Relaxed structures: Cc Ga2Se3(010) on Fm-3m ThO2(110)

1 cell of Ga2Se3(010) on 2 of ThO2(110), with [100] along [1-1-2]; the film is strained by +3.2% and +1.7% in the plane and −1.2% along its normal. The learned potential PET-MAD placed the film on the substrate, for up to three pairs of terminations. DFT then relaxed up to 6 Å on each side of the interface, with the rest of the substrate held and the rest of the film rigid, and the same atoms of each slab alone.

The interface (16 Ga, 40 O, 24 Se and 20 Th atoms), relaxed in r2SCAN+rVV10:
100
Lattice="3.9524 5.5896 0 -3.9524 5.5896 0 0 0 56" pbc="T T F"
O 0 1.472 7.48
O 0 4.104 7.483
O 0 7.061 7.48
O 0 9.694 7.483
Th -1.971 2.789 7.586
Th -1.971 8.378 7.586
Th 0.002 5.586 9.257
Th 0.002 11.175 9.257
O -1.976 4.168 9.383
O 1.977 4.168 9.383
O -1.974 7 9.382
O 1.979 7 9.382
O -0.001 1.395 11.357
Th -1.975 2.793 11.376
O -0.001 4.188 11.355
O -0.001 6.985 11.357
Th -1.975 8.383 11.376
O -0.001 9.777 11.355
Th 0 0 13.326
O -1.976 4.192 13.326
O 1.976 4.192 13.326
Th 0 5.59 13.326
O -1.976 6.987 13.326
O 1.976 6.987 13.326
O 0 1.397 15.302
Th -1.976 2.795 15.302
Th 1.976 2.795 15.302
O 0 4.192 15.302
O 0 6.987 15.302
O 0 9.782 15.302
Th 0 0 17.278
O -1.976 4.192 17.278
O 1.976 4.192 17.278
Th 0 5.59 17.278
O -1.976 6.987 17.278
O 1.976 6.987 17.278
O 0 1.397 19.255
Th -1.976 2.795 19.255
Th 1.976 2.795 19.255
O 0 4.192 19.255
O 0 6.987 19.255
O 0 9.782 19.255
Th 0.001 0.003 21.224
O 1.975 4.193 21.204
Th -0.001 5.592 21.223
O -1.978 6.991 21.207
O -1.976 4.196 21.25
O 1.977 6.987 21.253
O 0.064 1.392 23.226
Th 1.979 2.807 23.174
O 0.072 4.213 23.215
O -0.064 6.98 23.217
O -0.073 9.805 23.208
Th -1.979 2.802 23.274
O -1.985 4.482 24.855
O 1.968 6.825 24.979
Th -0.001 0.013 25.122
Th -0.002 5.59 25.12
O 1.989 4.206 25.191
O -1.961 7.063 25.286
Ga 1.975 2.856 26.568
Se -0.238 3.054 27.217
Se 0.224 8.648 27.284
Se -1.956 5.913 28.983
Se 1.949 5.764 29.061
Ga 0.118 10.059 29.247
Ga -0.15 4.349 29.292
Ga 2.097 7.284 31.041
Se -0.067 8.51 31.116
Se 0.103 2.949 31.151
Se 1.912 5.714 32.93
Se -1.867 5.762 32.957
Ga 0.12 10.07 33.013
Se -0.027 3.027 34.799
Ga -2.006 7.124 34.865
Ga 1.944 7.12 34.944
Se -0.024 8.62 35.008
Ga 0.119 4.478 36.796
Se -2.038 5.718 36.878
Se 2.084 5.758 36.852
Se -0.064 2.92 38.692
Se 0.109 8.556 38.72
Ga -1.856 7.275 38.775
Se 1.949 5.822 40.562
Ga -0.03 9.919 40.628
Ga -0.032 4.325 40.706
Se -2 5.825 40.771
Se 0.108 2.964 42.615
Ga 2.095 7.273 42.559
Se -0.062 8.513 42.641
Se 1.913 5.708 44.445
Se -1.895 5.787 44.466
Ga 0.125 10.053 44.562
Se -0.035 2.971 46.306
Ga 1.924 7.133 46.444
Ga -2.012 7.045 46.457
Se -0.039 8.597 46.548
Ga -0.068 4.802 47.866
Se 2.027 5.698 48.324
Se -2.052 5.804 48.491

The strained slab of Cc Ga2Se3(010) alone (16 Ga and 24 Se atoms), relaxed in r2SCAN+rVV10:
40
Lattice="3.9524 5.5896 0 -3.9524 5.5896 0 0 0 34.56" pbc="T T F"
Se -0.097 3.059 6.575
Se 0.033 8.54 6.74
Ga -2.064 7.647 7.199
Se 1.918 5.854 8.517
Ga -0.054 4.298 8.612
Ga -0.071 9.979 8.618
Se -2.028 5.813 8.758
Ga 2.083 7.307 10.505
Se 0.063 3.041 10.604
Se -0.079 8.556 10.618
Se 1.895 5.766 12.424
Se -1.884 5.813 12.451
Ga 0.103 10.122 12.507
Se -0.044 3.079 14.293
Ga -2.023 7.176 14.359
Ga 1.927 7.171 14.438
Se -0.041 8.672 14.503
Ga 0.102 4.53 16.29
Se 2.067 5.81 16.346
Se -2.055 5.77 16.373
Se -0.081 2.971 18.187
Se 0.092 8.608 18.214
Ga -1.873 7.327 18.269
Se 1.932 5.874 20.056
Ga -0.047 9.97 20.122
Ga -0.049 4.376 20.201
Se -2.017 5.877 20.265
Se 0.091 3.015 22.109
Ga 2.078 7.325 22.053
Se -0.079 8.565 22.135
Se 1.897 5.76 23.939
Se -1.912 5.838 23.96
Ga 0.108 10.105 24.056
Se -0.052 3.023 25.8
Ga 1.907 7.185 25.938
Ga -2.029 7.096 25.951
Se -0.056 8.648 26.043
Ga -0.084 4.854 27.361
Se 2.01 5.75 27.819
Se -2.069 5.855 27.985
